Relaxed structures: amorphous Al72Ta28 oxide

A learned potential made each cell by melting and quenching, and DFT then relaxed it at 0 K.

A cell of the glass, with its volume free (Al26O64Ta10), relaxed in r2SCAN+rVV10:
100
Lattice="10.6609 0 0 0 10.6609 0 0 0 10.6609" pbc="T T T"
Al 2.154 4.581 0.287
O 3.826 5.011 0.289
O 9.217 0.575 0.413
O 9.258 6.002 0.444
O 4.954 2.335 0.502
O 3.504 7.762 0.469
O 5.663 10.401 0.608
Al 9.823 9.587 0.73
Ta 5.356 4.071 0.765
O 2.749 0.964 0.889
Al 7.934 7.122 0.988
O 0.786 7.286 0.951
Al 4.49 0.745 1.432
O 0.791 9.852 1.43
Al 10.646 5.89 1.642
Ta 2.235 8.544 1.622
O 8.585 8.656 1.676
O 1.258 4.665 1.817
Al 9.249 1.341 2.031
O 7.757 2.239 2.127
O 7.222 6.185 2.236
Al 1.647 1.036 2.334
O 0.171 1.905 2.294
O 3.668 9.805 2.289
O 5.435 4.195 2.649
O 5.009 1.523 2.964
O 9.809 5.973 3.132
O 2.573 2.424 3.193
O 2.127 7.753 3.265
Al 8.048 9.289 3.317
O 9.22 10.66 3.286
Al 1.85 4.039 3.378
Ta 6.559 2.664 3.479
O 3.136 5.27 3.682
O 1.741 10.491 3.747
O 6.368 9.678 3.803
Ta 8.094 5.92 3.885
Al 3.369 9.671 4.041
O 7.619 4.098 4.153
O 7.817 7.837 4.317
Al 3.773 1.937 4.386
Al 0.045 10.428 4.378
Al 4.725 4.941 4.506
O 0.808 3.9 4.747
O 6.064 6.171 4.746
Al 2.841 6.798 4.669
O 4.104 8.15 4.674
O 10.289 8.765 4.74
Al 5.966 8.038 4.789
O 6.984 1.469 4.857
O 4.916 3.22 4.945
O 4.188 0.273 5.004
Al 5.967 0.023 5.317
O 0.351 1.005 5.545
O 9.028 5.926 5.751
O 1.428 6.909 5.785
O 2.766 2.272 6.033
O 3.798 5.701 5.951
O 9.266 2.84 6.078
Ta 0.517 2.724 6.186
O 6.137 9.122 6.239
Ta 10.242 7.764 6.33
O 8.221 0.097 6.472
Ta 7.805 1.941 6.852
O 7.051 3.864 6.899
O 5.765 1.277 6.977
Ta 7.723 5.577 7.177
O 8.456 7.802 7.172
O 0.08 9.348 7.211
Al 7.583 9.316 7.225
Ta 4.141 2.201 7.338
Al 1.736 6.002 7.29
O 1.269 4.338 7.411
Al 4.519 5.572 7.542
O 6.081 6.304 7.752
O 4.437 3.874 8.044
O 0.289 6.833 7.979
O 0.144 2.337 8.123
O 3.162 6.413 8.333
O 8.277 1.794 8.619
O 8.831 5.195 8.583
O 3.355 1.193 8.666
O 4.546 8.869 8.842
Al 0.48 9.587 8.861
O 7.303 9.805 8.866
Al 0.579 3.838 9.011
Al 3.303 7.812 9.387
O 1.709 8.468 9.391
O 0.665 0.498 9.593
Al 9.761 1.613 9.588
Al 0.364 7.144 9.789
Al 2.182 1.396 9.947
O 0.972 5.419 9.92
O 9.955 8.671 9.881
O 1.891 3.109 10.045
Ta 5.993 9.161 9.956
O 9.857 3.317 10.236
Al 8.639 4.562 10.197
O 6.961 4.404 10.538
O 6.7 7.542 10.533

A cell of the glass, with its volume free (Al26O64Ta10), relaxed in r2SCAN+rVV10:
100
Lattice="10.7148 0 0 0 10.7148 0 0 0 10.7148" pbc="T T T"
O 10.663 5.077 0.008
O 6.522 7.329 0.133
Ta 5.31 0.787 0.32
O 6.833 2.466 0.333
O 3.369 4.984 0.323
O 8.497 8.845 0.898
Al 10.203 3.752 1.047
O 1.14 0.52 1.125
O 0.617 8.533 1.239
O 3.809 1.23 1.317
O 8.548 0.927 1.608
Al 2.477 8.061 1.678
Al 5.955 7.213 1.796
O 4.179 7.053 1.926
O 0.945 3.52 1.99
O 8.699 3.765 2.027
Al 3.208 5.525 1.989
Al 9.774 8.347 2.037
O 6.245 0.556 2.067
Al 7.588 9.995 2.081
Al 2.504 0.523 2.218
Ta 7.406 2.359 2.258
O 5.626 3.168 2.413
O 1.842 6.56 2.425
O 6.132 8.824 2.546
O 6.787 5.98 2.619
O 9.68 6.585 2.582
O 3.077 9.518 2.56
O 8.911 9.422 3.192
O 3.246 4.344 3.329
Al 8.251 5.926 3.454
Al 0.499 6.49 3.535
Al 4.62 9.143 3.459
O 2.2 1.448 3.702
Ta 1.115 3.235 3.828
O 10.166 2.465 3.937
Ta 4.8 3.512 4.037
O 0.207 8.178 4.106
O 7.337 2.276 4.188
O 0.668 4.992 4.396
O 4.881 10.485 4.59
O 4.288 7.91 4.706
Al 8.79 3.013 4.803
O 8.338 7.155 4.84
Al 9.047 8.765 4.812
O 8.512 4.739 4.861
O 5.69 4.735 5.066
O 4.135 2.277 5.203
O 7.679 9.688 5.42
Al 2.65 1.287 5.547
Al 0.96 8.838 5.546
O 1.377 2.585 5.821
O 1.782 10.353 5.87
Ta 6.059 10.184 6.025
Al 8.344 5.979 6.135
O 1.953 7.528 6.069
O 9.109 2.424 6.428
O 10.073 8.973 6.376
Ta 3.779 7.677 6.478
Al 5.629 4.886 6.799
O 4.175 5.902 6.948
O 5.393 8.767 7.022
O 6.534 0.872 7.088
Al 0.113 2.479 7.067
O 6.914 6.088 7.179
O 9.663 6.377 7.218
Al 7.604 2.193 7.318
O 3.189 1.057 7.359
O 6.396 3.467 7.467
Al 1.938 10.528 7.722
Al 9.582 8.059 7.794
O 3.036 8.994 7.896
O 0.527 1.052 7.968
O 10.701 3.925 8.061
O 3.691 3.882 8.245
Al 3.472 2.215 8.641
O 8.037 8.333 8.658
O 1.824 5.895 8.815
Ta 10.606 5.533 8.946
O 7.968 2.32 8.984
O 4.637 7.132 9.07
Ta 6.927 6.528 9.242
O 10.633 7.706 9.165
Ta 3.593 5.446 9.259
Al 6.395 3.186 9.373
O 1.416 10.056 9.415
O 5.008 1.999 9.493
O 5.844 4.909 9.518
O 8.535 5.699 9.45
Al 3.822 8.657 9.464
O 2.141 2.099 9.765
O 9.55 10.7 9.843
Al 8.262 9.476 10.006
Ta 0.633 1.07 10.13
Al 0.983 8.577 10.233
O 7.074 0.004 10.296
O 4.574 9.96 10.287
Al 8.41 1.353 10.435
O 2.623 8.007 10.601
O 9.982 2.379 10.657
